Relaxed structures from a DFT study of Co(CH2CHCH2)(CO)3 adsorbed on Co/Si-terminated CoSi(100) precovered with 3.8 CO per nm²

They can include metastable forms and reference structures, such as a clean host or a free molecule. Learned potentials proposed many of the starting structures, and made any amorphous part.

A slab (C12Co65H5O9Si64), relaxed in rev-vdW-DF2 with the first 64 atoms held:
155
Lattice="12.4992 0 0 0 12.4992 0 0 0 27.5" pbc="T T F"
Co 0 2.219 6
Co 6.25 2.219 6
Co 3.125 5.344 6
Co 9.374 5.344 6
Co 0 8.469 6
Co 6.25 8.469 6
Co 3.125 11.594 6
Co 9.374 11.594 6
Si 0.983 0 6.055
Si 7.232 0 6.055
Si 4.107 3.125 6.055
Si 10.357 3.125 6.055
Si 0.983 6.25 6.055
Si 7.232 6.25 6.055
Si 4.107 9.374 6.055
Si 10.357 9.374 6.055
Si 4.687 0.58 6.874
Si 10.937 0.58 6.874
Co 2.468 1.562 6.929
Co 8.718 1.562 6.929
Si 1.562 3.704 6.874
Si 7.812 3.704 6.874
Co 5.593 4.687 6.929
Co 11.842 4.687 6.929
Si 4.687 6.829 6.874
Si 10.937 6.829 6.874
Co 2.468 7.812 6.929
Co 8.718 7.812 6.929
Si 1.562 9.954 6.874
Si 7.812 9.954 6.874
Co 5.593 10.937 6.929
Co 11.842 10.937 6.929
Co 4.687 2.468 8.21
Co 10.937 2.468 8.21
Co 1.562 5.593 8.21
Co 7.812 5.593 8.21
Co 4.687 8.718 8.21
Co 10.937 8.718 8.21
Co 1.562 11.842 8.21
Co 7.812 11.842 8.21
Si 0.58 1.562 8.264
Si 6.829 1.562 8.264
Si 3.704 4.687 8.264
Si 9.954 4.687 8.264
Si 0.58 7.812 8.264
Si 6.829 7.812 8.264
Si 3.704 10.937 8.264
Si 9.954 10.937 8.264
Co 5.344 0 9.138
Co 11.594 0 9.138
Si 3.125 0.983 9.084
Si 9.374 0.983 9.084
Co 2.219 3.125 9.138
Co 8.469 3.125 9.138
Si 0 4.107 9.084
Si 6.25 4.107 9.084
Co 5.344 6.25 9.138
Co 11.594 6.25 9.138
Si 3.125 7.232 9.084
Si 9.374 7.232 9.084
Co 2.219 9.374 9.138
Co 8.469 9.374 9.138
Si 0 10.357 9.084
Si 6.25 10.357 9.084
Co 0.021 2.203 10.436
Co 6.261 2.222 10.414
Co 3.137 5.347 10.415
Co 9.377 5.341 10.411
Co 0.017 8.478 10.416
Co 6.258 8.469 10.419
Co 9.403 11.597 10.434
Si 7.241 0.01 10.479
Si 4.109 3.127 10.491
Si 10.363 3.126 10.474
Si 0.989 6.264 10.483
Si 7.232 6.256 10.487
Si 4.104 9.376 10.492
Si 10.359 9.387 10.478
Co 3.106 11.587 10.451
Si 0.986 12.49 10.53
Si 4.697 0.568 11.287
Si 10.957 0.567 11.322
Co 8.714 1.57 11.339
Si 1.587 3.688 11.28
Si 7.821 3.693 11.288
Co 5.584 4.699 11.343
Co 11.835 4.689 11.315
Si 4.691 6.82 11.294
Si 10.945 6.793 11.276
Co 8.699 7.817 11.344
Si 7.829 9.939 11.282
Si 1.571 9.956 11.326
Co 5.59 10.941 11.317
Co 2.471 1.516 11.426
Co 2.455 7.826 11.356
Co 11.87 10.957 11.354
Co 4.755 2.458 12.597
Co 10.964 2.467 12.585
Co 1.597 5.579 12.584
Co 7.843 5.56 12.598
Co 10.923 8.631 12.556
Co 4.723 8.687 12.603
Co 7.844 11.808 12.577
Si 0.581 1.524 12.844
Si 9.953 4.619 12.835
Si 3.767 10.87 12.837
Si 6.865 1.505 12.851
Si 3.721 4.653 12.854
Si 0.59 7.718 12.884
Si 6.841 7.734 12.867
Si 9.957 10.896 12.864
Co 1.58 11.771 12.888
Si 9.431 0.892 13.436
Si 0.07 4.006 13.383
Si 6.319 4.014 13.436
Si 9.424 7.114 13.436
Si 12.361 10.131 13.392
Si 6.322 10.242 13.405
Co 2.219 3.078 13.519
Si 3.189 7.139 13.456
Co 5.412 12.37 13.519
Si 3.32 1.011 13.58
Co 8.486 3.002 13.565
Co 5.356 6.124 13.571
Co 11.583 6.078 13.565
Co 2.268 9.234 13.603
Co 8.481 9.241 13.557
Co 11.537 12.466 13.626
C 1.932 12.028 14.692
O 2.705 0.395 15.2
Co 0.823 10.698 15.249
C 8.6 3.179 15.306
C 2.357 3.273 15.258
C 11.62 5.891 15.31
C 5.484 6.281 15.316
C 8.62 9.46 15.291
C 5.591 12.49 15.255
C 2.605 9.497 15.379
C 11.714 0.797 15.53
H 0.049 1.512 15.566
H 10.768 1.294 15.77
C 12.423 9.369 16.026
O 3.252 9.373 16.347
C 11.931 12.092 16.3
O 5.732 0.096 16.397
O 2.457 3.438 16.398
O 11.619 5.672 16.445
O 8.732 9.648 16.427
O 8.68 3.314 16.451
O 5.582 6.399 16.46
H 11.033 11.504 16.519
O 11.86 8.58 16.646
C 0.625 11.756 16.998
H 1.407 0.009 17.108
H 0.548 11.056 17.832

A slab (C12Co65H5O9Si64), relaxed in rev-vdW-DF2 with the first 64 atoms held:
155
Lattice="12.4992 0 0 0 12.4992 0 0 0 27.5" pbc="T T F"
Co 0 2.219 6
Co 6.25 2.219 6
Co 3.125 5.344 6
Co 9.374 5.344 6
Co 0 8.469 6
Co 6.25 8.469 6
Co 3.125 11.594 6
Co 9.374 11.594 6
Si 0.983 0 6.055
Si 7.232 0 6.055
Si 4.107 3.125 6.055
Si 10.357 3.125 6.055
Si 0.983 6.25 6.055
Si 7.232 6.25 6.055
Si 4.107 9.374 6.055
Si 10.357 9.374 6.055
Si 4.687 0.58 6.874
Si 10.937 0.58 6.874
Co 2.468 1.562 6.929
Co 8.718 1.562 6.929
Si 1.562 3.704 6.874
Si 7.812 3.704 6.874
Co 5.593 4.687 6.929
Co 11.842 4.687 6.929
Si 4.687 6.829 6.874
Si 10.937 6.829 6.874
Co 2.468 7.812 6.929
Co 8.718 7.812 6.929
Si 1.562 9.954 6.874
Si 7.812 9.954 6.874
Co 5.593 10.937 6.929
Co 11.842 10.937 6.929
Co 4.687 2.468 8.21
Co 10.937 2.468 8.21
Co 1.562 5.593 8.21
Co 7.812 5.593 8.21
Co 4.687 8.718 8.21
Co 10.937 8.718 8.21
Co 1.562 11.842 8.21
Co 7.812 11.842 8.21
Si 0.58 1.562 8.264
Si 6.829 1.562 8.264
Si 3.704 4.687 8.264
Si 9.954 4.687 8.264
Si 0.58 7.812 8.264
Si 6.829 7.812 8.264
Si 3.704 10.937 8.264
Si 9.954 10.937 8.264
Co 5.344 0 9.138
Co 11.594 0 9.138
Si 3.125 0.983 9.084
Si 9.374 0.983 9.084
Co 2.219 3.125 9.138
Co 8.469 3.125 9.138
Si 0 4.107 9.084
Si 6.25 4.107 9.084
Co 5.344 6.25 9.138
Co 11.594 6.25 9.138
Si 3.125 7.232 9.084
Si 9.374 7.232 9.084
Co 2.219 9.374 9.138
Co 8.469 9.374 9.138
Si 0 10.357 9.084
Si 6.25 10.357 9.084
Co 0.011 2.224 10.417
Co 6.263 2.209 10.416
Co 3.14 5.335 10.422
Co 9.381 5.351 10.423
Co 0.017 8.476 10.427
Co 6.259 8.474 10.426
Co 3.134 11.595 10.423
Co 9.39 11.597 10.419
Si 0.985 0.001 10.496
Si 7.24 0.007 10.49
Si 4.111 3.127 10.487
Si 10.358 3.133 10.488
Si 0.985 6.255 10.488
Si 7.232 6.251 10.498
Si 4.109 9.37 10.501
Si 10.364 9.384 10.494
Si 4.704 0.572 11.29
Si 10.951 0.568 11.292
Co 2.463 1.567 11.341
Co 8.714 1.572 11.342
Si 1.579 3.692 11.29
Si 7.818 3.694 11.302
Co 5.609 4.657 11.301
Co 11.829 4.692 11.341
Si 4.693 6.81 11.303
Si 10.953 6.817 11.297
Co 2.487 7.778 11.312
Si 1.576 9.931 11.306
Si 7.831 9.945 11.295
Co 5.589 10.944 11.344
Co 8.705 7.817 11.351
Co 11.842 10.942 11.357
Co 10.978 2.444 12.595
Co 4.734 2.451 12.597
Co 1.592 5.564 12.587
Co 7.854 5.571 12.624
Co 4.74 8.718 12.631
Co 10.972 8.686 12.594
Co 1.611 11.839 12.616
Co 7.863 11.82 12.598
Si 0.592 1.501 12.857
Si 6.849 1.51 12.868
Si 3.72 4.642 12.877
Si 9.967 4.612 12.867
Si 0.604 7.749 12.885
Si 6.855 7.751 12.882
Si 3.725 10.885 12.853
Si 9.982 10.863 12.884
Si 3.208 0.892 13.426
Si 9.45 0.885 13.43
Si 0.077 4.002 13.42
Si 6.302 4.048 13.439
Co 5.32 6.173 13.417
Si 9.454 7.135 13.436
Co 2.194 9.295 13.423
Si 6.331 10.273 13.43
Si 3.208 7.155 13.454
Si 0.091 10.262 13.46
Co 2.235 2.994 13.563
Co 8.49 2.984 13.568
Co 11.609 6.104 13.57
Co 8.492 9.245 13.574
Co 5.372 12.384 13.565
Co 11.603 12.385 13.561
C 5.503 0.046 15.306
C 11.75 0.046 15.3
C 2.343 3.089 15.314
C 8.571 3.123 15.315
C 11.691 6.158 15.321
C 8.516 9.362 15.324
H 2.929 10.404 15.678
H 4.275 9.22 16.135
O 5.612 0.186 16.448
O 11.874 0.188 16.441
O 11.757 9.413 16.439
O 2.408 3.133 16.465
O 8.635 3.231 16.463
O 11.739 6.175 16.476
O 8.507 9.46 16.475
C 3.444 9.845 16.469
O 2.697 6.357 16.66
C 0.331 9.282 16.848
C 2.387 7.393 17.068
H 1.672 11.596 17.453
Co 1.906 8.982 17.641
C 3.402 10.323 17.796
C 2.211 10.99 18.182
H 4.17 10.052 18.521
H 2.061 11.273 19.224
C 1.582 8.5 19.316
O 1.351 8.189 20.4
